Relaxed surfaces of Ga2Ge2O7 (P21/c)

Miller indices refer to the conventional cell with roughly a = 6.4 Å, b = 8.1 Å, c = 9.2 Å, beta = 100.0°. A slab's termination, or an adsorbate's site, needn't be the most stable one. Unless it was free, the lattice is the bulk crystal's, which may come from another functional.

A (001) slab (16 Ga, 16 Ge and 56 O atoms), relaxed in r2SCAN:
88
Lattice="6.4212 0 0 0 8.2114 0 0 0 33.3444" pbc="T T F"
O 6.075 1.55 7.502
O 5.298 4.738 7.454
Ge 5.661 3.121 8.021
Ga 3.75 4.922 8.439
O 3.834 3.024 8.516
O 2.207 5.795 8.5
O 2.007 0.897 9
Ga 0.196 0.997 9.306
O 0.115 2.982 9.573
Ge 3.241 1.811 9.686
O 0.033 7.281 9.66
O 4.652 0.796 9.884
Ge 1.486 6.302 10.029
O 4.444 5.296 10.207
Ga 4.677 7.205 10.442
O 2.753 7.246 10.9
O 2.809 3.051 10.974
O 1.011 5.102 11.161
O 0.519 1.257 11.423
Ga 0.699 3.286 11.378
Ge 3.947 4.318 11.62
O 5.333 3.415 12.175
O 5.014 7.432 12.257
Ge 6.324 0.292 12.725
O 3.299 5.38 12.849
Ga 3.057 7.395 12.825
O 3.054 1.028 12.901
O 1.082 7.229 13.329
O 1.19 3.148 13.384
Ge 2.501 2.165 14.05
O 5.874 1.237 14.133
Ga 5.775 3.188 14.078
O 5.654 5.112 14.338
O 3.811 3.253 14.471
Ga 3.712 5.181 14.747
O 3.593 7.135 14.712
Ge 0.529 6.212 14.756
O 1.84 5.211 15.387
O 1.98 1.133 15.489
O 6.416 7.337 15.916
Ga 6.369 0.965 16.028
O 6.144 2.978 15.993
Ge 3.182 8.109 16.112
O 4.499 0.886 16.694
O 4.118 4.991 16.651
Ge 5.435 4.003 17.232
Ga 2.248 5.07 17.317
O 2.201 3.231 17.429
O 2.473 7.084 17.352
O 0.216 5.238 17.856
O 0.355 1.105 17.957
Ga 4.905 1.075 18.597
Ge 1.667 2.107 18.588
O 5.024 3.029 18.632
O 4.806 7.358 18.873
O 2.962 1.007 19.006
O 2.742 5.343 19.212
Ge 6.116 6.271 19.295
Ga 2.842 7.294 19.266
O 1.114 3.124 20.016
O 1.006 7.254 19.961
O 5.562 5.133 20.443
O 5.318 1.275 20.496
Ga 5.56 3.29 20.519
Ge 2.293 4.397 20.619
O 3.603 3.326 21.087
O 3.284 7.52 21.17
Ge 4.669 0.212 21.724
O 1.677 5.363 21.921
Ga 1.496 7.392 21.967
O 1.184 0.997 22.183
O 5.864 3.141 22.445
O 5.808 7.157 22.371
Ga 3.94 3.099 22.903
O 4.173 1.191 23.137
Ge 0.71 2.197 23.316
O 3.965 4.901 23.461
O 2.162 3.175 23.685
Ge 5.376 5.917 23.658
O 2.08 7.088 23.772
Ga 2 5.103 24.039
O 0.189 5.002 24.344
O 6.41 1.689 24.844
O 4.782 7.129 24.829
Ga 4.867 0.816 24.905
Ge 2.956 7.227 25.323
O 2.542 5.656 25.842
O 3.318 0.632 25.891

A (10-1) slab (16 Ga, 16 Ge and 56 O atoms), relaxed in r2SCAN:
88
Lattice="8.2114 0 0 0 10.1918 0 0 0 25.5185" pbc="T T F"
O 1.353 2.709 6.807
O 3.335 0.443 7.176
O 1.437 8.741 7.527
O 5.038 8.574 7.717
Ge 2.288 1.577 7.84
Ga 3.228 8.842 7.792
O 7.363 6.866 7.959
Ge 0.256 3.166 8.123
O 2.873 6.743 8.141
Ga 0.939 7.156 8.203
O 6.824 2.499 8.281
O 4.889 4.634 8.275
O 0.738 4.707 8.669
Ge 6.195 7.839 8.75
O 0.771 1.467 8.893
Ga 5.089 2.933 8.931
O 3.216 2.552 9.026
Ge 3.885 5.736 9.134
Ga 7.201 0.802 9.299
O 5.284 0.957 9.444
O 7.149 9.129 9.651
O 3.04 9.295 9.873
O 5.105 6.911 9.955
O 1.038 7.08 10.131
O 2.88 4.998 10.419
Ga 0.874 5.158 10.539
Ge 4.273 0.189 10.66
O 7.249 5.025 10.724
O 5.046 3.292 10.82
Ga 3.078 3.148 10.963
Ge 2.057 8.234 10.995
O 1.133 3.233 11.081
O 7.455 1.074 11.179
O 3.245 1.293 11.534
O 5.271 9.3 11.623
Ga 7.21 9.359 11.682
Ge 6.133 4.287 11.769
O 0.924 9.21 11.92
Ga 4.998 7.34 11.978
O 3.162 7.462 12.026
Ge 0.192 2.208 12.136
O 7.008 7.499 12.173
O 5.14 5.473 12.599
O 1.058 5.673 12.615
O 7.153 3.269 12.904
O 3.072 3.469 12.92
O 1.204 1.443 13.345
Ge 8.02 6.734 13.383
O 5.05 1.48 13.492
Ga 3.214 1.602 13.54
O 7.287 9.923 13.598
Ge 2.079 4.655 13.749
Ga 1.001 9.775 13.837
O 2.94 9.834 13.895
O 4.966 7.648 13.984
O 0.757 7.868 14.34
O 7.079 5.709 14.437
Ge 6.155 0.708 14.524
Ga 5.133 5.794 14.555
O 3.165 5.65 14.699
O 0.963 3.917 14.795
Ge 3.939 8.753 14.859
Ga 7.338 3.784 14.979
O 5.332 3.944 15.1
O 7.174 1.862 15.387
O 3.106 2.031 15.563
O 5.172 9.838 15.645
O 1.062 10.005 15.867
O 2.928 7.984 16.074
Ga 1.01 8.14 16.219
Ge 4.326 3.206 16.384
O 4.996 6.39 16.492
Ga 3.122 6.008 16.588
O 7.44 7.475 16.625
Ge 2.017 1.103 16.769
O 7.473 4.235 16.849
O 3.323 4.308 17.244
O 1.388 6.443 17.237
Ga 7.272 1.786 17.316
O 5.338 2.199 17.377
Ge 7.955 5.776 17.396
O 0.849 2.076 17.559
Ga 4.984 0.1 17.727
Ge 5.923 7.365 17.679
O 3.174 0.368 17.802
O 6.774 0.201 17.991
O 4.876 8.499 18.343
O 6.858 6.233 18.711

A (010) slab (16 Ga, 16 Ge and 56 O atoms), relaxed in r2SCAN with the first 50 atoms held:
88
Lattice="6.4212 0 0 1.6902 9.0272 0 0 0 32.5475" pbc="T T F"
O 1.124 0.286 11.259
O 2.254 2.932 11.335
Ge 5.048 4.843 12.146
Ge 4.203 0.329 12.191
O 3.099 7.445 13.002
O 1.97 4.8 13.077
Ga 1.02 0.321 13.211
O 2.885 0.961 13.182
O 4.515 3.418 13.178
Ga 2.481 2.895 13.345
O 5.581 6.016 13.26
O 7.189 8.951 13.296
O 0.614 2.232 13.413
Ge 2.385 6.213 14.03
Ge 5.726 2.814 14.411
O 7.498 6.796 15.029
O 0.922 0.076 15.146
Ga 5.63 6.132 15.097
O 2.53 3.011 15.181
Ga 7.092 8.706 15.231
O 3.596 5.609 15.264
O 5.227 8.066 15.26
O 5.012 1.582 15.44
O 6.142 4.228 15.365
Ge 3.064 4.184 16.296
Ge 3.909 8.698 16.251
O 5.857 6.095 17.107
O 6.987 8.741 17.183
O 2.751 1.096 17.283
O 4.382 3.552 17.288
Ga 6.246 4.193 17.317
O 1.767 4.59 17.402
O 3.375 7.525 17.366
Ga 4.785 1.618 17.451
O 6.652 2.282 17.519
Ge 6.571 7.328 18.136
Ge 1.54 1.7 18.517
O 1.459 6.745 19.134
Ga 3.326 7.409 19.202
O 4.736 1.502 19.287
O 6.344 4.437 19.251
Ga 1.865 4.835 19.336
O 3.73 5.475 19.366
O 5.36 7.932 19.37
O 1.124 0.286 19.47
O 2.254 2.932 19.546
Ge 4.203 0.329 20.402
Ge 5.048 4.843 20.357
O 3.099 7.445 21.213
O 1.97 4.8 21.289
O 2.394 3.378 6.483
Ge 2.824 3.375 8.052
O 4.544 3.398 8.688
O 5.819 6.078 8.901
O 6.88 8.829 8.852
O 2.8 1.627 9.003
Ga 6.19 4.25 9.117
O 1.741 4.398 9.134
Ga 4.8 1.546 9.334
O 6.603 2.261 9.31
Ge 6.583 7.384 9.707
Ge 1.541 1.725 10.257
O 1.618 6.792 10.621
Ga 1.878 4.806 11.024
O 6.344 4.437 11.056
O 3.743 5.484 11.123
Ga 3.374 7.401 11.135
O 5.312 7.955 11.08
O 4.779 1.542 11.164
O 2.897 0.971 21.424
Ga 2.529 2.887 21.412
O 5.624 6.056 21.384
Ga 1.033 0.292 21.524
O 4.467 3.442 21.468
O 7.19 8.951 21.491
O 0.773 2.278 21.926
Ge 2.386 6.239 22.291
Ge 5.738 2.87 22.841
Ga 5.645 6.06 23.213
O 7.448 6.774 23.237
Ga 7.035 8.763 23.43
O 2.586 8.911 23.414
O 3.645 6.14 23.545
O 4.974 1.564 23.647
O 6.035 4.316 23.696
O 5.389 7.911 23.86
Ge 3.669 7.888 24.495
O 3.239 7.892 26.065

A (011) slab (16 Ga, 16 Ge and 56 O atoms), relaxed in r2SCAN:
88
Lattice="6.4212 0 0 1.6902 12.2032 0 0 0 26.4134" pbc="T T F"
O 1.609 3.427 7.146
O 5.19 10.22 7.188
O 4.544 3.656 7.581
Ga 6.316 3.346 7.926
O 4.869 0.431 8.147
O 7.431 8.207 8.134
Ge 2.931 3.961 8.15
Ga 5.478 8.755 8.202
O 2.662 5.763 8.307
O 2.406 11.048 8.408
Ga 5.171 11.499 8.475
O 3.589 8.362 8.604
O 5.559 6.886 8.773
Ge 0.885 6.367 8.917
Ge 2.174 9.36 8.911
Ge 6.26 0.257 9.129
O 0.428 1.952 9.079
O 6.773 4.641 9.213
O 2.622 0.406 9.701
Ga 3.815 6.784 9.663
O 5.563 10.012 9.722
O 2.801 3.448 9.977
O 1.828 6.721 10.406
Ga 0.825 3.207 10.612
O 1.796 9.337 10.568
O 7.615 12.081 10.847
O 4.347 5.507 11.043
O 5.361 2.761 11.12
O 4.267 8.032 11.205
Ge 3.983 3.805 11.341
Ge 4.912 9.66 11.292
Ge 2.482 0.464 11.417
O 1.226 1.66 11.784
O 3.699 10.931 11.756
O 0.885 4.482 11.915
Ge 1.36 6.11 12.01
Ga 1.622 10.498 11.952
Ga 5.784 1.206 12.274
O 6.206 9.951 12.43
O 3.813 0.941 12.475
O 6.479 7.126 12.547
Ga 4.548 6.774 12.62
O 3.324 3.571 12.968
O 2.712 6.304 13.101
O 2.019 9.119 13.312
O 7.828 11.853 13.445
Ga 6.604 8.65 13.793
O 5.649 2.28 13.938
O 4.673 8.297 13.866
O 4.946 5.473 13.984
Ga 3.678 2.014 14.14
Ge 3.371 9.314 14.403
Ga 3.109 4.926 14.461
O 3.845 10.942 14.498
O 1.814 1.56 14.629
O 1.032 4.492 14.657
Ge 0.559 2.756 14.997
Ge 6.24 5.764 15.121
Ge 7.169 11.619 15.072
O 6.885 7.392 15.209
O 4.1 0.459 15.293
O 6.805 9.917 15.37
O 3.537 3.343 15.566
Ga 2.216 0.014 15.801
O 2.935 6.087 15.845
O 2.903 8.703 16.007
O 1.93 11.976 16.436
O 0.419 2.815 16.712
O 5.589 5.411 16.692
Ga 7.337 8.64 16.751
O 4.38 10.783 17.2
O 2.613 1.268 17.334
Ge 3.202 2.963 17.285
Ge 2.557 6.064 17.503
Ge 3.846 9.057 17.496
O 5.593 8.538 17.64
O 1.141 7.062 17.809
Ga 5.981 3.925 17.938
O 2.325 4.376 18.006
O 2.069 9.66 18.107
Ga 5.674 6.669 18.212
O 4.593 2.79 18.267
O 3.721 7.217 18.28
Ge 1.8 11.463 18.263
Ga 4.837 12.078 18.488
O 6.608 11.768 18.832
O 5.962 5.204 19.225
O 3.122 11.997 19.268
